Relaxed structures: Im-3m Fe(110) on Pnma CoB(001)

11 cells of Fe(110) on 4 of CoB(001), with [3-3-1] along [010]; the film is strained by +1.0% and −3.0% in the plane and +1.1% along its normal. The learned potential PET-MAD placed the film on the substrate, for up to three pairs of terminations. DFT then relaxed up to 6 Å on each side of the interface, with the rest of the substrate held and the rest of the film rigid, and the same atoms of each slab alone.

The strained slab of Im-3m Fe(110) alone (Fe66), relaxed in r2SCAN+rVV10:
66
Lattice="6.082 0 0 0 10.2114 0 0 0 24" pbc="T T F"
Fe 4.523 0.803 6.917
Fe 2.311 1.731 6.917
Fe 0.1 2.66 6.917
Fe 3.97 3.588 6.917
Fe 1.758 4.516 6.917
Fe 5.629 5.445 6.917
Fe 3.417 6.373 6.917
Fe 1.205 7.301 6.917
Fe 5.076 8.229 6.917
Fe 2.864 9.158 6.917
Fe 0.653 10.086 6.917
Fe 2.588 0.339 8.938
Fe 0.376 1.267 8.938
Fe 4.247 2.195 8.938
Fe 2.035 3.124 8.938
Fe 5.905 4.052 8.938
Fe 3.694 4.98 8.938
Fe 1.482 5.909 8.938
Fe 5.352 6.837 8.938
Fe 3.141 7.765 8.938
Fe 0.929 8.694 8.938
Fe 4.799 9.622 8.938
Fe 4.523 0.803 10.977
Fe 2.311 1.731 10.977
Fe 0.1 2.66 10.977
Fe 3.97 3.588 10.977
Fe 1.758 4.516 10.977
Fe 5.629 5.445 10.977
Fe 3.417 6.373 10.977
Fe 1.205 7.301 10.977
Fe 5.076 8.229 10.977
Fe 2.864 9.158 10.977
Fe 0.653 10.086 10.977
Fe 2.588 0.339 13.021
Fe 0.376 1.267 13.021
Fe 4.247 2.196 13.021
Fe 2.035 3.124 13.021
Fe 5.905 4.052 13.021
Fe 3.694 4.98 13.021
Fe 1.482 5.909 13.021
Fe 5.352 6.837 13.021
Fe 3.141 7.765 13.021
Fe 0.929 8.694 13.021
Fe 4.799 9.622 13.021
Fe 4.523 0.803 15.062
Fe 2.311 1.731 15.062
Fe 0.1 2.66 15.062
Fe 3.97 3.588 15.062
Fe 1.758 4.516 15.062
Fe 5.629 5.445 15.062
Fe 3.417 6.373 15.062
Fe 1.205 7.301 15.062
Fe 5.076 8.229 15.062
Fe 2.864 9.158 15.062
Fe 0.653 10.086 15.062
Fe 2.588 0.339 17.103
Fe 0.376 1.267 17.103
Fe 4.247 2.196 17.103
Fe 2.035 3.124 17.103
Fe 5.905 4.052 17.103
Fe 3.694 4.98 17.103
Fe 1.482 5.909 17.103
Fe 5.352 6.837 17.103
Fe 3.141 7.765 17.103
Fe 0.929 8.694 17.103
Fe 4.799 9.622 17.103
